Relaxed structures: amorphous As27Ge18Si11Se44

A learned potential made each cell by melting and quenching, and set its density. DFT then relaxed only the atoms.

A cell of the glass (As22Ge15Se36Si9), relaxed in r2SCAN-D3:
82
Lattice="13.3464 0 0 0 13.3464 0 0 0 13.3464" pbc="T T T"
Se 11.66 2.827 0.095
As 6.145 8.75 0.074
Ge 11.356 11.776 0.44
Si 8.05 12.09 0.691
As 1.727 5.068 0.819
Si 4.082 5.685 0.785
As 7.332 4.775 1.354
Ge 1.785 12.106 1.443
As 4.395 7.915 1.629
Se 9.612 0.033 1.861
Se 0.23 0.485 2.021
As 5.088 3.987 2.097
As 6.499 11.226 2.375
Se 11.812 10.466 2.538
Se 8.924 3.578 2.659
As 7.88 6.825 2.687
Si 10.097 11.657 3.35
Se 2.647 11.107 3.358
Se 5.944 13.32 3.445
As 5.782 7.59 3.653
Se 3.167 1.926 3.804
Se 8.231 10.401 3.803
Ge 5.034 5.328 4.205
Ge 3.735 13.024 4.329
As 8.77 5.261 4.438
Se 13.298 3.331 5.226
Si 10.667 12.665 5.383
Se 12.953 12.899 5.423
Se 6.794 4.449 5.522
Se 10.011 1.536 5.582
Ge 2.263 2.868 5.795
Se 11.985 8.762 5.803
Se 1.616 6.819 5.867
Ge 3.28 5.118 6.028
Si 12.215 1.593 6.141
Se 8.446 7.678 6.585
Se 3.086 12.504 6.55
Se 6.148 10.648 6.702
As 9.874 11.087 6.954
Ge 3.507 1.341 7.347
As 0.042 10.03 7.291
As 5.924 1.953 7.448
Ge 10.634 7.717 7.519
Se 11.618 5.545 7.59
Ge 0.426 6.428 7.962
Ge 7.778 11.795 8.02
As 6.585 7.029 8.063
Se 12.632 1.608 8.393
Se 9.14 3.402 8.533
As 3.855 5.324 8.472
Ge 5.848 9.378 8.734
As 11.622 11.133 8.692
As 1.563 4.419 8.823
As 6.266 0.116 9.077
As 0.223 8.524 9.283
As 5.012 3.278 9.363
Si 10.797 2.205 9.604
As 11.098 8.872 9.632
Se 3.194 1.676 9.689
Se 2.664 11.388 9.834
Se 7.777 10.315 9.892
As 7.898 6.921 10.112
Ge 3.641 9.018 10.127
Si 8.719 4.686 10.422
Se 10.024 0.295 10.601
Ge 7.766 1.023 10.862
Si 0.822 4.528 11.091
Ge 11.869 3.683 11.229
Se 0.254 0.183 11.306
Se 10.571 5.638 11.398
Si 1.934 12.023 11.844
Se 7.732 3.205 11.874
Se 4.578 5.706 11.89
Se 4.731 10.044 12.087
Se 0.924 6.459 12.324
As 6.757 6.607 12.292
Se 2.079 3.16 12.616
Se 6.692 0.066 12.798
Se 9.249 10.519 13.023
Ge 0.202 1.498 13.258
Se 0.951 10.471 13.268
Se 3.339 13.104 13.318

A cell of the glass (As22Ge14Se35Si9), relaxed in r2SCAN-D3:
80
Lattice="13.2352 0 0 0 13.2352 0 0 0 13.2352" pbc="T T T"
Se 5.553 7.99 0.04
Ge 12.178 4.062 0.082
Ge 9.711 9.681 0.111
Ge 6.574 11.3 0.155
As 2.154 11.847 0.219
Si 7.051 2.097 0.327
Ge 3.845 6.317 0.663
Se 11.621 6.318 0.731
As 9.376 1.884 0.96
Se 5.82 0.322 1.141
As 8.068 5.305 1.134
Se 1.707 1.829 1.233
As 6.083 3.845 1.624
Ge 12.859 10.816 1.567
Si 0.396 6.825 1.684
Ge 0.053 3.237 2.183
Se 10.204 10.652 2.335
Ge 5.892 7.858 2.373
Se 9.35 3.732 2.471
Se 3.188 11.995 2.511
Se 4.055 6.552 3.04
Se 7.977 6.898 2.985
Se 0.247 8.71 2.991
Si 2.074 0.646 3.129
Se 1.146 5.182 3.078
Ge 10.738 8.342 3.312
Se 5.753 9.946 3.486
As 13.196 13.061 3.861
Se 12.491 2.166 4.233
Se 5.24 0.97 4.573
As 3.112 2.06 4.737
Se 11.28 5.493 5.036
As 2.93 10.791 5.101
As 6.872 9.077 5.428
As 8.551 1.279 5.491
Se 7.532 4.388 5.577
Se 10.427 9.127 5.65
Se 0.995 12.195 5.973
Ge 4.588 12.464 6.029
Si 9.68 4.5 6.36
As 6.741 11.244 6.523
Si 11.076 7.179 6.603
As 8.865 12.438 6.812
Ge 1.949 1.238 6.904
As 10.401 2.265 6.895
As 6.948 2.491 6.953
Se 1.898 4.919 7.044
Si 5.247 8.603 7.167
Se 3.117 9.329 7.163
Se 5.531 6.413 7.725
Se 12.937 7.943 7.654
Se 3.819 0.155 8.023
Se 9.662 6.076 8.049
Si 3.566 5.525 8.507
Si 0.696 6.113 8.6
As 6.227 10.224 8.709
As 8.803 2.393 8.784
As 7.856 0.105 8.877
Se 8.466 9.556 9.287
Se 11.535 11.507 9.406
Se 4.233 3.646 9.508
Se 2.433 7.038 9.782
As 13.039 2.68 9.898
As 12.343 5.032 10.054
Ge 9.229 11.699 10.093
Se 1.64 11.588 10.493
As 11.042 1.528 10.877
Ge 5.927 4.588 11.115
Se 6.676 2.167 11.336
Si 12.768 11.636 11.323
Se 5.188 11.654 11.375
As 0.767 4.106 11.627
Ge 3.168 10.052 11.97
As 10.088 3.279 12.278
Ge 3.935 0.344 12.442
Se 12.361 0.306 12.52
Se 8.955 11.997 12.49
Se 12.254 9.727 12.557
As 4.379 4.101 13.112
Se 1.766 7.216 13.14

A cell of the glass (As22Ge15Se36Si9), relaxed in r2SCAN-D3:
82
Lattice="13.3464 0 0 0 13.3464 0 0 0 13.3464" pbc="T T T"
Se 7.716 7.495 0.021
As 11.829 8.516 0.164
Ge 11.501 10.971 0.297
As 10.662 5.144 0.424
Ge 10.829 1.03 0.533
Ge 7.989 5.105 0.722
Ge 0.896 8.26 0.87
As 1.908 0.261 1.239
Se 2.47 4.512 1.206
As 4.233 12.814 1.369
Se 12.615 2.256 1.884
Se 4.939 2.596 1.905
Se 9.104 2.001 2.015
As 0.696 5.961 1.978
Si 10.77 3.561 2.174
As 4.635 4.951 2.232
Se 10.888 8.154 2.319
Se 4.012 10.661 2.464
As 11.681 11.962 2.642
Ge 2.61 2.296 2.777
As 0.846 9.677 3.005
Ge 0.822 12.232 2.972
As 11.843 9.769 3.796
Se 7.264 11.367 3.827
Se 10.889 4.89 4.081
Se 6.582 7.592 4.099
Si 5.013 11.558 4.34
Se 7.295 3.609 4.394
As 1.463 6.109 4.365
As 3.657 4.938 4.562
As 2.233 8.441 4.674
Se 4.125 0.243 4.91
Si 6.922 9.572 5.239
Ge 1.717 13.135 5.245
Si 9.305 3.999 5.405
Ge 8.959 0.27 5.617
Se 1.003 2.008 5.755
As 5.116 6.572 5.751
Se 4.938 10.22 6.177
Si 6.599 4.767 6.258
Se 0.681 9.104 6.423
Se 10.925 12.213 6.419
Se 8.636 9.159 6.647
Se 10.028 2.358 6.785
Se 8.684 5.613 6.985
Se 1.292 12.257 7.441
Si 9.274 11.19 7.594
Se 7.609 12.721 7.57
Se 6.017 3.401 7.932
Ge 1.156 1.252 8.031
Se 1.005 5.731 7.992
Si 1.351 7.925 8.265
Ge 8.444 3.503 8.607
Se 3.507 8.559 8.95
As 4.203 13.105 9.042
Se 3.103 1.897 9.235
Se 12.64 2.027 9.222
As 10.218 10.248 9.62
Se 6.679 7.566 9.706
As 11.727 12.24 9.797
Ge 4.496 6.396 10.009
Se 0.165 8.822 10.022
As 10.852 4.652 10.105
Ge 13.249 5.663 10.225
As 6.701 11.331 10.271
Se 9.9 0.311 10.48
Se 10.015 6.802 10.639
Ge 2.302 9.785 10.731
As 2.489 12.258 10.679
As 5.86 0.25 10.851
Si 8.946 11.632 11.042
Si 7.805 6.506 11.352
Se 1.338 4.379 11.528
Ge 13.281 2.442 11.651
Se 7.263 4.354 11.734
Se 12.897 11.947 11.999
As 10.895 3.365 12.18
Se 5.666 10.218 12.225
Ge 4.393 12.234 12.313
Se 3.727 6.8 12.364
As 3.075 8.957 12.95
Se 9.117 11.212 13.291

A cell of the glass (As22Ge15Se36Si9), relaxed in r2SCAN-D3:
82
Lattice="13.3464 0 0 0 13.3464 0 0 0 13.3464" pbc="T T T"
Se 3.312 1.25 0.189
Se 6.519 8.084 0.178
Ge 7.232 10.395 0.404
Se 9.644 10.315 0.693
Se 12.886 1.891 0.87
Se 12.553 6.121 1.198
Si 1.739 1.972 1.585
As 7.26 4.648 1.644
Ge 3.353 12.493 1.656
Se 0.13 10.785 1.844
Se 10.039 3.642 2.227
Se 2.287 4.09 2.199
Se 6.3 2.559 2.282
As 11.134 7.578 2.479
Se 4.117 9.372 2.674
Ge 6.217 10.624 2.706
Se 5.585 12.91 2.733
Ge 0.093 4.708 2.903
As 12.136 2.591 3.061
As 5.855 6.008 3.126
Si 12.728 9.208 3.279
Ge 12.917 12.768 3.265
Se 1.893 0.521 3.392
Ge 8.371 1.782 3.355
As 1.271 7.742 3.513
As 7.888 7.121 4.011
Ge 9.502 5.149 4.114
As 9.603 11.497 4.21
As 7.552 10.111 4.709
As 11.264 6.723 4.829
As 3.166 8.643 4.814
As 0.277 5.984 4.974
Ge 6.206 4.722 5.226
As 11.517 9.949 5.23
Se 8.338 3.468 5.407
As 13.28 11.646 5.609
Se 3.786 12.356 5.812
Se 4.454 3.358 5.998
Ge 2.221 10.496 6.125
Ge 6.034 11.49 6.155
As 6.788 6.891 6.264
Si 9.358 12.641 6.296
Se 10.917 0.975 6.443
Se 7.264 0.173 6.585
Se 8.663 6.396 7.69
As 12.146 12.637 7.718
As 1.364 4.138 7.794
Se 5.8 10.109 8.044
Se 10.139 11.296 7.967
Ge 3.773 3.878 8.264
As 2.241 9.423 8.35
As 0.616 1.88 8.4
Se 13.182 9.101 8.448
Se 11.439 4.649 8.629
Se 8.051 2.686 8.782
Se 4.221 1.731 9.206
Se 2.203 11.972 9.226
Ge 4.965 12.096 9.287
Ge 7.7 4.964 9.359
As 0.187 5.514 9.553
Ge 5.291 5.271 9.691
Si 12.26 2.861 9.818
Se 5.302 7.622 10.034
As 2.138 1.314 10.274
Se 8.406 9.432 10.53
Se 10.941 1.172 10.606
Se 7.879 12.779 10.595
Si 8.647 1.58 10.678
Si 12.969 9.327 10.732
Se 11.777 11.21 11.228
Si 7.187 7.684 11.396
Se 13.323 4.058 11.457
As 8.535 5.721 11.517
Se 11.546 7.777 11.636
Se 4.699 10.897 11.616
As 2.309 11.507 11.604
Se 1.679 9.15 11.714
Se 4.799 4.37 11.878
Si 10.228 9.66 11.944
Si 6.922 4.362 12.636
Ge 6.354 12.665 12.645
Se 7.977 2.288 12.746

A cell of the glass (As22Ge14Se36Si9), relaxed in r2SCAN-D3:
81
Lattice="13.2968 0 0 0 13.2968 0 0 0 13.2968" pbc="T T T"
Si 9.195 2.632 0.182
As 5.836 9.403 0.508
Ge 9.719 10.57 0.507
Ge 1.419 4.604 0.675
Se 1.338 8.28 1.03
Se 3.293 3.229 1.223
Se 7.795 1.287 1.273
Se 10.444 7.461 1.362
Ge 9.421 5.36 1.506
Se 10.856 3.375 1.708
As 12.914 9.864 1.679
As 1.207 11.783 1.879
Se 6.714 11.148 2.042
As 0.424 6.328 2.148
As 5.141 12.942 2.246
Ge 12.553 13.231 2.585
Se 4.213 6.53 2.927
Se 10.455 12.441 3.051
Si 3.927 4.258 3.176
Si 10.054 7.265 3.616
Se 8.503 5.566 3.665
Se 5.897 3.306 3.844
Si 2.114 6.33 3.797
Se 1.685 11.313 4.106
Se 12.864 1.695 4.18
Se 9.193 9.18 4.334
Ge 4.05 12.021 4.38
Ge 10.164 1.267 4.475
Se 2.215 4.226 4.683
Se 11.804 6.229 4.762
Se 3.252 0.997 5.158
Se 1.825 8.045 5.273
Si 5.211 1.984 5.602
Se 6.969 0.533 5.924
Si 13.025 7.646 6.108
Se 10.541 0.049 6.598
Ge 9.797 8.615 6.582
Ge 12.641 1.07 6.687
Se 12.009 9.579 6.662
As 9.556 6.153 7.168
As 7.06 6.336 7.156
Se 0.72 12.536 7.437
Se 4.771 3.164 7.526
Se 12.344 3.107 7.86
Ge 1.251 4.279 7.893
Se 8.367 9.91 7.892
As 2.294 10.004 7.917
As 0.087 6.572 8.21
Se 3.733 6.676 8.236
As 4.341 12.54 8.238
As 7.684 0.639 8.257
Si 6.658 4.25 8.323
Se 8.513 2.913 8.366
As 2.271 0.596 8.659
Ge 7.665 7.904 9.009
As 1.905 8.011 9.204
As 9.608 6.418 9.607
As 5.628 0.773 9.728
As 11.754 7.688 9.795
As 3.391 10.946 9.881
Si 3.894 5.422 10.157
Se 5.77 8.797 10.201
As 2.115 3.849 10.281
Se 5.995 4.572 10.48
As 1.621 12.561 10.66
Se 11.802 4.265 11.337
Se 9.032 9.674 11.585
As 6.533 12.52 11.638
As 10.161 1.326 11.728
Si 6.836 10.11 11.721
Ge 1.479 5.647 11.763
As 12.455 6.544 11.892
Se 3.6 6.728 12.013
Se 2.848 0.667 12.25
Se 12.29 0.92 12.889
Se 12.04 10.58 12.87
Se 8.149 4.666 12.996
Ge 8.706 12.914 13.032
Ge 4.515 12.581 13.195
Ge 12.697 3.256 13.284
Se 3.736 10.316 13.266

A cell of the glass (As22Ge15Se36Si9), relaxed in r2SCAN-D3:
82
Lattice="13.3464 0 0 0 13.3464 0 0 0 13.3464" pbc="T T T"
Si 2.595 3.966 0.157
As 2.915 11.097 0.159
Se 3.045 1.671 0.266
Se 0.823 7.629 0.324
Ge 3.328 8.644 0.788
Ge 5.187 6.665 0.915
Se 9.276 12.828 0.987
Se 10.837 9.686 1.109
As 0.844 11.461 1.412
Se 6.603 2.226 1.536
Ge 5.994 12.285 1.55
Se 11.943 4.708 1.81
Ge 13.094 9.284 1.855
Se 6.243 9.945 2.02
Si 0.265 6.178 2.08
As 8.391 4.813 2.191
Se 2.162 4.76 2.364
Si 10.242 11.418 2.513
As 7.66 0.363 2.58
Ge 0.169 2.987 2.862
Se 4.041 12.587 2.966
As 6.098 5.272 3.192
As 9.362 6.879 3.246
Se 2.975 8.869 3.224
Si 4.562 10.434 3.523
Se 11.968 12.37 3.606
Se 13.124 7.684 3.706
As 9.107 3.365 4.123
As 7.08 7.344 4.206
Se 8.882 10.718 4.196
Se 13.205 3.967 5.114
As 6.95 3.978 5.234
As 10.062 5.435 5.182
As 3.535 2.174 5.582
Ge 10.594 11.782 5.575
Se 4.758 10.295 5.802
Se 9.669 0.63 6.078
Se 4.293 6.048 6.132
As 7.846 6.025 6.199
Se 0.357 0.299 6.266
Ge 1.23 2.535 6.361
As 5.823 12.398 6.378
Ge 12.266 10.058 6.589
Ge 4.92 3.815 6.791
Se 10.625 8.243 7.139
Ge 3.896 0.379 7.235
As 1.727 12.706 7.919
As 6.721 8.406 8.01
Si 5.125 6.624 8.235
Si 9.388 0.162 8.261
Se 8.732 11.318 8.489
Se 1.021 3.291 8.594
As 6.455 12.037 8.76
Se 10.271 4.488 8.93
Se 12.317 10.701 9.005
Se 7.848 1.624 9.106
As 5.829 4.506 9.086
Si 11.352 8.672 9.22
As 5.189 9.972 9.189
Se 11.193 0.738 9.542
Se 4.299 1.227 9.485
Ge 1.915 1.278 9.518
Se 3.367 7.065 9.654
Si 9.808 2.506 9.949
Se 12.696 7.173 10.22
As 3.673 4.764 10.327
Si 7.516 8.016 10.25
Se 9.668 8.879 10.89
Ge 9.73 5.249 11.157
As 7.329 5.865 11.178
Se 6.115 9.418 11.363
Se 1.786 11.101 11.361
Ge 1.251 1.599 11.927
Se 9.706 3.04 12.145
Ge 11.125 7.138 12.14
Se 0.724 3.934 12.187
As 13.043 11.495 12.515
Ge 5.731 1.747 12.581
Se 5.852 12.671 12.583
As 4.582 4.834 12.679
Se 12.681 0.575 12.777
Se 7.41 7.009 13.331
